Relaxed structures: amorphous Mg0.5Si0.5O1.09N0.27 on 4H-SiC

The learned potential PET-MAD made the insulator by melting and quenching. DFT then relaxed each cell, the stacks only partly.

A periodic stack with two interfaces, and hydrogen caps where the channel is cut (C120H24Mg25N16O63Si145), relaxed in r2SCAN:
393
Lattice="9.2284 5.328 0 -9.2284 5.328 0 0 0 46.0234" pbc="T T T"
Si -1.508 2.694 0.041
Si 9.182 5.344 -0.001
Si -1.596 7.954 0.007
Si -0.003 5.329 0.113
Si 3.027 5.301 0.106
Si 6.131 5.321 0.227
C -3.079 1.784 0.547
C -4.617 4.418 0.547
C -0.018 1.773 0.647
C 4.595 4.423 0.641
C -6.178 7.083 0.607
C -3.117 7.065 0.609
C 3.065 7.098 0.572
C -1.569 9.745 0.643
C 1.502 9.771 0.608
C -1.549 4.441 0.666
C 1.512 4.4 0.659
C -0.046 7.096 0.661
Si -3.079 1.781 2.512
Si 0.006 1.776 2.518
Si -7.693 4.442 2.487
Si -4.616 4.436 2.46
Si -1.542 4.445 2.53
Si 1.53 4.428 2.533
Si 4.614 4.433 2.55
Si -6.158 7.094 2.493
Si -3.086 7.085 2.496
Si -0.008 7.103 2.522
Si 3.073 7.113 2.478
Si -1.541 9.762 2.542
C -1.538 0.888 3.142
C 1.538 0.888 3.142
C -6.152 3.552 3.142
C -3.076 3.552 3.142
C 0 3.552 3.142
C 3.076 3.552 3.142
C 6.152 3.552 3.142
C -4.614 6.216 3.142
C -1.538 6.216 3.142
C 1.538 6.216 3.142
C 4.614 6.216 3.142
C 0 8.88 3.142
Si -1.538 0.888 5.036
Si 1.538 0.888 5.036
Si -6.152 3.552 5.036
Si -3.076 3.552 5.036
Si 0 3.552 5.036
Si 3.076 3.552 5.036
Si 6.152 3.552 5.036
Si -4.614 6.216 5.036
Si -1.538 6.216 5.036
Si 1.538 6.216 5.036
Si 4.614 6.216 5.036
Si 0 8.88 5.036
C -3.076 1.776 5.666
C 0 1.776 5.666
C 3.076 1.776 5.666
C -7.69 4.44 5.666
C -4.614 4.44 5.666
C -1.538 4.44 5.666
C 1.538 4.44 5.666
C 4.614 4.44 5.666
C 7.69 4.44 5.666
C -3.076 7.104 5.666
C 0 7.104 5.666
C 3.076 7.104 5.666
Si -3.076 1.776 7.554
Si 0 1.776 7.554
Si 3.076 1.776 7.554
Si -7.69 4.44 7.554
Si -4.614 4.44 7.554
Si -1.538 4.44 7.554
Si 1.538 4.44 7.554
Si 4.614 4.44 7.554
Si 7.69 4.44 7.554
Si -3.076 7.104 7.554
Si 0 7.104 7.554
Si 3.076 7.104 7.554
C 0 0 8.178
C -4.614 2.664 8.178
C -1.538 2.664 8.178
C 1.538 2.664 8.178
C 4.614 2.664 8.178
C -6.152 5.328 8.178
C -3.076 5.328 8.178
C 0 5.328 8.178
C 3.076 5.328 8.178
C 6.152 5.328 8.178
C -1.538 7.992 8.178
C 1.538 7.992 8.178
Si 0 0 10.071
Si -4.614 2.664 10.071
Si -1.538 2.664 10.071
Si 1.538 2.664 10.071
Si 4.614 2.664 10.071
Si -6.152 5.328 10.071
Si -3.076 5.328 10.071
Si 0 5.328 10.071
Si 3.076 5.328 10.071
Si 6.152 5.328 10.071
Si -1.538 7.992 10.071
Si 1.538 7.992 10.071
C -3.076 1.776 10.702
C 0 1.776 10.702
C 3.076 1.776 10.702
C -7.69 4.44 10.702
C -4.614 4.44 10.702
C -1.538 4.44 10.702
C 1.538 4.44 10.702
C 4.614 4.44 10.702
C 7.69 4.44 10.702
C -3.076 7.104 10.702
C 0 7.104 10.702
C 3.076 7.104 10.702
H -3.076 1.776 11.772
H 0 1.776 11.772
H 3.076 1.776 11.772
H -7.69 4.44 11.772
H -4.614 4.44 11.772
H -1.538 4.44 11.772
H 1.538 4.44 11.772
H 4.614 4.44 11.772
H 7.69 4.44 11.772
H -3.076 7.104 11.772
H 0 7.104 11.772
H 3.076 7.104 11.772
H -3.076 1.776 15.632
H 0 1.776 15.632
H 3.076 1.776 15.632
H -7.69 4.44 15.632
H -4.614 4.44 15.632
H -1.538 4.44 15.632
H 1.538 4.44 15.632
H 4.614 4.44 15.632
H 7.69 4.44 15.632
H -3.076 7.104 15.632
H 0 7.104 15.632
H 3.076 7.104 15.632
C -3.076 1.776 16.702
C 0 1.776 16.702
C 3.076 1.776 16.702
C -7.69 4.44 16.702
C -4.614 4.44 16.702
C -1.538 4.44 16.702
C 1.538 4.44 16.702
C 4.614 4.44 16.702
C 7.69 4.44 16.702
C -3.076 7.104 16.702
C 0 7.104 16.702
C 3.076 7.104 16.702
Si 0 0 17.333
Si -4.614 2.664 17.333
Si -1.538 2.664 17.333
Si 1.538 2.664 17.333
Si 4.614 2.664 17.333
Si -6.152 5.328 17.333
Si -3.076 5.328 17.333
Si 0 5.328 17.333
Si 3.076 5.328 17.333
Si 6.152 5.328 17.333
Si -1.538 7.992 17.333
Si 1.538 7.992 17.333
C 0 0 19.227
C -4.614 2.664 19.227
C -1.538 2.664 19.227
C 1.538 2.664 19.227
C 4.614 2.664 19.227
C -6.152 5.328 19.227
C -3.076 5.328 19.227
C 0 5.328 19.227
C 3.076 5.328 19.227
C 6.152 5.328 19.227
C -1.538 7.992 19.227
C 1.538 7.992 19.227
Si -3.076 1.776 19.85
Si 0 1.776 19.85
Si 3.076 1.776 19.85
Si -7.69 4.44 19.85
Si -4.614 4.44 19.85
Si -1.538 4.44 19.85
Si 1.538 4.44 19.85
Si 4.614 4.44 19.85
Si 7.69 4.44 19.85
Si -3.076 7.104 19.85
Si 0 7.104 19.85
Si 3.076 7.104 19.85
C -3.076 1.776 21.738
C 0 1.776 21.738
C 3.076 1.776 21.738
C -7.69 4.44 21.738
C -4.614 4.44 21.738
C -1.538 4.44 21.738
C 1.538 4.44 21.738
C 4.614 4.44 21.738
C 7.69 4.44 21.738
C -3.076 7.104 21.738
C 0 7.104 21.738
C 3.076 7.104 21.738
Si -1.538 0.888 22.369
Si 1.538 0.888 22.369
Si -6.152 3.552 22.369
Si -3.076 3.552 22.369
Si 0 3.552 22.369
Si 3.076 3.552 22.369
Si 6.152 3.552 22.369
Si -4.614 6.216 22.369
Si -1.538 6.216 22.369
Si 1.538 6.216 22.369
Si 4.614 6.216 22.369
Si 0 8.88 22.369
C -1.538 0.888 24.262
C 1.538 0.888 24.262
C -6.152 3.552 24.262
C -3.076 3.552 24.262
C 0 3.552 24.262
C 3.076 3.552 24.262
C 6.152 3.552 24.262
C -4.614 6.216 24.262
C -1.538 6.216 24.262
C 1.538 6.216 24.262
C 4.614 6.216 24.262
C 0 8.88 24.262
Si -3.059 1.774 24.884
Si 0.01 1.785 24.934
Si 3.076 1.78 24.908
Si -7.694 4.446 24.892
Si -4.623 4.44 24.915
Si -1.542 4.437 24.925
Si 1.546 4.447 24.909
Si 4.605 4.439 24.873
Si -3.079 7.096 24.874
Si 0.004 7.108 24.863
Si 3.079 7.106 24.875
Si -1.521 9.771 24.858
C -3.075 7.092 26.745
C 0.02 7.122 26.73
C 3.096 7.129 26.744
C -1.496 9.77 26.709
C -3.022 1.763 26.777
C 3.09 1.801 26.827
C -4.635 4.442 26.847
C 4.602 4.447 26.753
C -7.7 4.463 26.762
C 1.566 4.488 26.822
C 0.042 1.818 26.858
C -1.549 4.448 26.868
Si 6.186 5.28 27.256
Si -1.514 7.989 27.284
Si 1.553 8.02 27.339
Si -6.205 5.349 27.441
Si 0.012 5.377 27.39
Si 3.111 5.395 27.434
Si -4.59 8.001 27.378
Si 4.653 7.962 27.369
Si 0.001 0.013 27.492
Si -1.507 2.659 27.498
Si 1.59 2.74 27.493
Si -3.113 5.344 27.463
O 6.249 4.939 28.888
O -1.666 8 28.926
O 1.576 8.012 28.947
O 0.04 5.543 28.984
O 4.813 7.714 28.972
O -4.362 8.086 29.042
O 1.812 2.955 29.128
O -3.327 5.396 29.094
O -6.457 5.474 29.067
O 3.267 5.596 29.085
N -0.039 0.038 29.189
O -1.539 2.54 29.163
Si -2.964 8.725 29.555
Si -7.811 5.473 30.006
Si 4.154 6.649 30.012
Mg 7.304 5.753 30.295
Si -0.095 5.652 30.596
Si 1.65 8.003 30.563
Si 1.539 3.059 30.746
Si -3.044 5.309 30.688
Si -1.342 2.995 30.78
O 3.238 7.691 30.886
N 0.076 3.943 30.999
O 5.154 5.9 30.995
O -1.648 6.079 30.953
O 1.435 1.426 31.112
O -2.733 3.772 31.084
O -2.705 8.961 31.122
O 1.59 9.563 31.056
N 0.617 6.97 31.31
O -1.234 1.617 31.601
O -4.078 5.988 31.715
O 2.674 3.707 31.769
Mg 4.72 4.266 32.036
Mg -1.127 7.914 32.127
Mg 0.132 0.799 32.801
Mg 3.739 8.295 32.792
O -0.079 9.353 33.124
O 3.134 6.542 33.166
Si -3.85 6.634 33.282
N 4.223 2.521 33.464
O -3.719 2.749 33.519
Si 2.701 3.232 33.525
O -2.299 7.113 33.506
O 1.145 2.692 33.622
O -6.751 3.901 34.1
N -1.235 4.199 34.16
O -3.934 5.253 34.241
Si 0.901 8.877 34.337
Si -2.899 3.87 34.366
Si 2.381 6.272 34.519
O -0.576 1.326 34.581
O 0.855 7.145 34.564
N 2.699 4.501 34.691
Si -0.161 3.015 34.763
Mg -1.069 6.177 34.852
Mg 5.277 6.972 35.208
Mg -5.862 4.923 35.646
O 0.318 9.683 35.647
O 5.449 5.029 35.749
O -3.059 3.223 35.853
O -7.266 6.31 35.894
N 3.302 6.602 35.936
Si 0.313 0.796 35.952
Si 3.829 4.951 35.958
N 0.29 2.937 36.372
O -1.542 6.188 36.77
O -4.445 5.146 37.079
Mg -2.614 4.506 37.275
N -0.611 0.702 37.388
Mg 2.288 2.361 37.407
O -6.689 3.98 37.391
O 3.511 4.222 37.412
Mg 6.856 4.907 37.367
Mg 2.459 7.348 37.633
O 0.56 7.501 37.792
Si -0.435 2.419 37.904
Mg 0.537 9.536 37.871
Si -0.978 7.081 38.011
Si -5.516 4.795 38.248
O -1.706 8.565 38.298
N -1.735 3.235 38.636
O 5.529 5.733 38.572
O -6.095 6.251 38.669
Si 4.087 5.04 38.819
O 0.906 2.587 38.894
O 3.071 6.233 39.218
O -4.94 3.668 39.298
Mg -3.313 2.27 39.479
O -1.215 6.349 39.471
O 4.234 3.695 39.712
O -8.376 4.883 39.658
Mg 1.834 1.314 40.047
Mg -1.003 4.465 40.091
Mg -1.749 8.111 40.344
Mg 3.397 7.738 40.657
Si 4.335 2.941 41.132
Si 0.857 9.861 41.202
O -5.884 7.032 41.357
N 5.418 7.47 41.487
O -3.348 7.884 41.508
O -0.459 8.973 41.625
O 2.239 9.109 41.602
O 0.899 0.702 41.968
O 3.719 4.082 42.144
N -1.216 4.236 42.078
O 3.126 6.68 42.417
Mg -3.264 3.74 42.553
Si 4.711 6.844 42.867
Mg -6.551 6.779 43.176
Mg -0.158 1.717 43.297
Mg -3.08 7.162 43.376
Mg 2.859 8.826 43.425
Mg 1.601 6.158 43.457
Mg -0.265 8.962 43.562
Si 4.186 4.247 43.666
Si -1.266 4.539 43.682
O 5.339 5.433 43.672
N -4.545 2.709 44.127
N -2.754 5.267 44.192
O 1.43 2.475 44.33
N 4.523 2.732 44.288
O -6.184 5.273 44.334
N 1.309 7.949 44.301
O -1.352 2.936 44.414
O 0.04 5.241 44.444
O 8.93 5.408 44.42
O -1.697 8.042 44.415
O 2.948 5.019 44.486
Si 4.602 7.992 45.831
Si -3.064 5.294 45.913
Si 1.513 2.616 45.958
Si -6.176 5.303 45.963
Si -4.648 7.948 45.999
Si 1.465 7.985 45.954

A periodic stack with two interfaces, and hydrogen caps where the channel is cut (C120H24Mg25N16O63Si145), relaxed in r2SCAN:
393
Lattice="9.2284 5.328 0 -9.2284 5.328 0 0 0 45.292" pbc="T T T"
Si 3.071 5.333 -0.002
Si -1.558 7.944 0.022
Si 1.511 7.98 -0.001
Si 0.003 10.644 0.021
Si -1.549 2.621 0.083
Si -3.088 5.315 0.052
Si -0.012 5.315 0.104
C -1.55 9.745 0.55
C 3.05 1.794 0.567
C -7.683 4.444 0.591
C -4.637 4.441 0.576
C 1.531 4.424 0.597
C 4.606 4.449 0.625
C -3.099 7.093 0.635
C 3.046 7.101 0.634
C 6.12 7.105 0.626
C -0.015 1.745 0.665
C -1.551 4.409 0.659
C -0.016 7.096 0.669
Si 0.004 1.768 2.529
Si 3.07 1.782 2.474
Si -7.685 4.444 2.499
Si -4.62 4.441 2.497
Si -1.542 4.431 2.539
Si 1.542 4.432 2.504
Si 4.613 4.442 2.499
Si -3.083 7.104 2.513
Si 0 7.103 2.535
Si 3.073 7.101 2.51
Si 6.142 7.101 2.51
Si -1.543 9.762 2.492
C -1.538 0.888 3.142
C 1.538 0.888 3.142
C -6.152 3.552 3.142
C -3.076 3.552 3.142
C 0 3.552 3.142
C 3.076 3.552 3.142
C 6.152 3.552 3.142
C -4.614 6.216 3.142
C -1.538 6.216 3.142
C 1.538 6.216 3.142
C 4.614 6.216 3.142
C 0 8.88 3.142
Si -1.538 0.888 5.036
Si 1.538 0.888 5.036
Si -6.152 3.552 5.036
Si -3.076 3.552 5.036
Si 0 3.552 5.036
Si 3.076 3.552 5.036
Si 6.152 3.552 5.036
Si -4.614 6.216 5.036
Si -1.538 6.216 5.036
Si 1.538 6.216 5.036
Si 4.614 6.216 5.036
Si 0 8.88 5.036
C -3.076 1.776 5.666
C 0 1.776 5.666
C 3.076 1.776 5.666
C -7.69 4.44 5.666
C -4.614 4.44 5.666
C -1.538 4.44 5.666
C 1.538 4.44 5.666
C 4.614 4.44 5.666
C 7.69 4.44 5.666
C -3.076 7.104 5.666
C 0 7.104 5.666
C 3.076 7.104 5.666
Si -3.076 1.776 7.554
Si 0 1.776 7.554
Si 3.076 1.776 7.554
Si -7.69 4.44 7.554
Si -4.614 4.44 7.554
Si -1.538 4.44 7.554
Si 1.538 4.44 7.554
Si 4.614 4.44 7.554
Si 7.69 4.44 7.554
Si -3.076 7.104 7.554
Si 0 7.104 7.554
Si 3.076 7.104 7.554
C 0 0 8.178
C -4.614 2.664 8.178
C -1.538 2.664 8.178
C 1.538 2.664 8.178
C 4.614 2.664 8.178
C -6.152 5.328 8.178
C -3.076 5.328 8.178
C 0 5.328 8.178
C 3.076 5.328 8.178
C 6.152 5.328 8.178
C -1.538 7.992 8.178
C 1.538 7.992 8.178
Si 0 0 10.071
Si -4.614 2.664 10.071
Si -1.538 2.664 10.071
Si 1.538 2.664 10.071
Si 4.614 2.664 10.071
Si -6.152 5.328 10.071
Si -3.076 5.328 10.071
Si 0 5.328 10.071
Si 3.076 5.328 10.071
Si 6.152 5.328 10.071
Si -1.538 7.992 10.071
Si 1.538 7.992 10.071
C -3.076 1.776 10.702
C 0 1.776 10.702
C 3.076 1.776 10.702
C -7.69 4.44 10.702
C -4.614 4.44 10.702
C -1.538 4.44 10.702
C 1.538 4.44 10.702
C 4.614 4.44 10.702
C 7.69 4.44 10.702
C -3.076 7.104 10.702
C 0 7.104 10.702
C 3.076 7.104 10.702
H -3.076 1.776 11.772
H 0 1.776 11.772
H 3.076 1.776 11.772
H -7.69 4.44 11.772
H -4.614 4.44 11.772
H -1.538 4.44 11.772
H 1.538 4.44 11.772
H 4.614 4.44 11.772
H 7.69 4.44 11.772
H -3.076 7.104 11.772
H 0 7.104 11.772
H 3.076 7.104 11.772
H -3.076 1.776 15.632
H 0 1.776 15.632
H 3.076 1.776 15.632
H -7.69 4.44 15.632
H -4.614 4.44 15.632
H -1.538 4.44 15.632
H 1.538 4.44 15.632
H 4.614 4.44 15.632
H 7.69 4.44 15.632
H -3.076 7.104 15.632
H 0 7.104 15.632
H 3.076 7.104 15.632
C -3.076 1.776 16.702
C 0 1.776 16.702
C 3.076 1.776 16.702
C -7.69 4.44 16.702
C -4.614 4.44 16.702
C -1.538 4.44 16.702
C 1.538 4.44 16.702
C 4.614 4.44 16.702
C 7.69 4.44 16.702
C -3.076 7.104 16.702
C 0 7.104 16.702
C 3.076 7.104 16.702
Si 0 0 17.333
Si -4.614 2.664 17.333
Si -1.538 2.664 17.333
Si 1.538 2.664 17.333
Si 4.614 2.664 17.333
Si -6.152 5.328 17.333
Si -3.076 5.328 17.333
Si 0 5.328 17.333
Si 3.076 5.328 17.333
Si 6.152 5.328 17.333
Si -1.538 7.992 17.333
Si 1.538 7.992 17.333
C 0 0 19.227
C -4.614 2.664 19.227
C -1.538 2.664 19.227
C 1.538 2.664 19.227
C 4.614 2.664 19.227
C -6.152 5.328 19.227
C -3.076 5.328 19.227
C 0 5.328 19.227
C 3.076 5.328 19.227
C 6.152 5.328 19.227
C -1.538 7.992 19.227
C 1.538 7.992 19.227
Si -3.076 1.776 19.85
Si 0 1.776 19.85
Si 3.076 1.776 19.85
Si -7.69 4.44 19.85
Si -4.614 4.44 19.85
Si -1.538 4.44 19.85
Si 1.538 4.44 19.85
Si 4.614 4.44 19.85
Si 7.69 4.44 19.85
Si -3.076 7.104 19.85
Si 0 7.104 19.85
Si 3.076 7.104 19.85
C -3.076 1.776 21.738
C 0 1.776 21.738
C 3.076 1.776 21.738
C -7.69 4.44 21.738
C -4.614 4.44 21.738
C -1.538 4.44 21.738
C 1.538 4.44 21.738
C 4.614 4.44 21.738
C 7.69 4.44 21.738
C -3.076 7.104 21.738
C 0 7.104 21.738
C 3.076 7.104 21.738
Si -1.538 0.888 22.369
Si 1.538 0.888 22.369
Si -6.152 3.552 22.369
Si -3.076 3.552 22.369
Si 0 3.552 22.369
Si 3.076 3.552 22.369
Si 6.152 3.552 22.369
Si -4.614 6.216 22.369
Si -1.538 6.216 22.369
Si 1.538 6.216 22.369
Si 4.614 6.216 22.369
Si 0 8.88 22.369
C -1.538 0.888 24.262
C 1.538 0.888 24.262
C -6.152 3.552 24.262
C -3.076 3.552 24.262
C 0 3.552 24.262
C 3.076 3.552 24.262
C 6.152 3.552 24.262
C -4.614 6.216 24.262
C -1.538 6.216 24.262
C 1.538 6.216 24.262
C 4.614 6.216 24.262
C 0 8.88 24.262
Si -3.072 1.781 24.906
Si 0.003 1.778 24.881
Si -7.682 4.439 24.89
Si -4.606 4.447 24.88
Si -1.531 4.429 24.926
Si 1.541 4.437 24.874
Si 4.605 4.439 24.888
Si 7.685 4.446 24.913
Si -6.14 7.102 24.894
Si -3.069 7.099 24.908
Si -0.005 7.103 24.878
Si 3.08 7.104 24.875
C 0.034 1.778 26.746
C 1.548 4.442 26.74
C -3.069 1.802 26.814
C -7.657 4.438 26.822
C 4.587 4.446 26.764
C -4.588 4.458 26.758
C 7.687 4.471 26.837
C -6.108 7.104 26.779
C -3.04 7.095 26.803
C -0.001 7.108 26.757
C 3.088 7.117 26.77
C -1.502 4.405 26.875
Si 0.038 0.034 27.366
Si -4.613 2.699 27.361
Si 1.575 2.669 27.399
Si 0.044 5.321 27.374
Si 3.048 5.334 27.371
Si -6.101 5.35 27.392
Si 6.082 5.358 27.442
Si -4.563 8.012 27.426
Si -1.529 8.006 27.425
Si 1.535 7.976 27.355
Si -1.48 2.587 27.489
Si -3.039 5.314 27.487
O 1.655 2.66 28.976
O 4.756 2.747 29.046
O -4.754 2.901 29.041
O -9.03 5.401 29.031
O 5.787 5.386 29.019
O 0.21 5.468 29.034
O 2.819 5.573 29.036
O 1.406 7.835 29.039
O -1.333 2.237 29.105
O -5.871 5.334 29.101
O -1.501 8.028 29.088
N -3.115 5.184 29.207
Si -4.539 4.451 29.666
Si 1.466 6.31 29.792
Mg 3.185 2.132 29.938
Si -0.572 1.161 30.116
Mg -0.056 9.014 30.105
Mg 6.147 3.743 30.201
Mg 4.478 6.311 30.246
Mg -1.72 6.321 30.259
N 7.757 5.243 30.946
O 0.2 6.641 31.095
O 2.52 6.647 31.165
N 0.372 1.815 31.344
O -4.793 4.329 31.312
N -3.425 2.024 31.519
O -2.522 7.51 31.625
O 1.255 8.932 31.738
N 5.121 4.828 31.791
N 3.242 2.566 31.907
Si 6.511 5.879 32.02
Si 1.313 7.339 32.104
Si 1.733 1.944 32.35
Si -3.808 3.374 32.35
Si 4.192 3.741 32.722
O -2.485 4.324 32.72
Mg -6.341 4.355 32.661
Mg -0.163 10.445 32.651
Mg -0.802 2.785 32.95
O -7.443 5.788 33.169
Si -2.304 7.865 33.194
O -1.033 8.871 33.395
N 7.432 6.296 33.478
O 1.076 2.703 33.612
N -4.871 3.239 33.729
O 1.526 7.108 33.679
O 3.272 4.617 33.822
Mg 3.851 6.488 33.845
O -3.803 8.43 33.753
Si -1.984 5.037 34.166
N -1.785 6.674 34.307
N -0.659 4.159 34.609
Mg 1.641 4.01 34.83
Mg -0.051 7.875 34.797
Mg 1.333 1.316 35.019
Si 6.869 6.204 35.065
O 5.226 5.932 35.187
Si -4.582 3.906 35.295
O -3.181 4.725 35.29
O 3.146 2.553 35.507
Mg 4.907 3.88 35.593
N -5.74 5.096 35.694
O 7.21 4.765 35.924
N 0.718 10.036 35.876
Si -0.836 3.318 36.083
N -1.929 2.054 36.187
O 0.722 2.823 36.317
Si -5.437 6.671 36.365
Mg -2.133 6.455 36.534
O -4.674 2.885 36.616
Si -7.098 4.807 36.769
Si -0.682 9.689 36.798
O -0.806 8.024 36.878
N -3.977 7.222 36.951
O -0.962 4.652 37.185
O -6.8 6.322 37.419
Mg 5.699 6.286 37.367
O 4.804 4.438 37.635
O 2.459 9.033 37.899
Mg 1.777 2.759 38.032
Si -5.176 3.404 38.143
Si 5.093 2.964 38.292
O 1.687 4.771 38.304
O -0.651 10.242 38.327
Si 0.07 4.618 38.511
O -4.253 4.52 38.758
O 4.071 7.342 39.025
O 3.65 2.491 39.112
O -0.01 3.083 39.06
Mg -1.104 8.467 39.127
O 6.444 6.538 39.196
O -0.512 5.954 39.272
O -2.959 8.135 39.337
Mg -0.877 1.357 39.557
Mg 2.879 5.313 39.96
Si 5.304 7.134 40.153
Mg -3.355 4.952 40.459
Si 3.488 2.164 40.735
Si 0.009 6.485 40.78
O -0.2 8.105 40.796
O -3.38 3.057 41.024
O 2.182 1.259 41.162
O 4.571 6.142 41.222
O 3.388 3.669 41.284
N 1.482 5.947 41.264
O -4.767 6.17 41.268
O -0.672 1.392 41.484
O -1.452 5.905 41.532
O -6.697 3.96 41.554
Si -6.171 5.398 41.977
Mg 0.6 9.107 42.327
Mg 2.888 7.23 42.519
Mg 1.585 4.432 42.623
Mg -3.157 1.904 42.719
Mg 4.624 4.468 42.674
Si -0.129 1.696 42.949
Si -1.536 6.105 43.138
N 1.146 2.652 43.502
O 0.046 0.111 43.613
O 4.683 2.794 43.631
O 3.04 5.36 43.639
O 6.067 5.435 43.608
O -6.101 5.473 43.582
O -1.486 7.661 43.645
O 4.498 7.915 43.637
O -1.499 2.405 43.704
O -2.859 5.351 43.685
O -0.177 5.362 43.721
O 1.442 7.983 43.675
Si 1.474 2.645 45.188
Si 4.605 2.682 45.213
Si 6.121 5.333 45.234
Si -6.153 5.367 45.231
Si 4.562 7.979 45.257
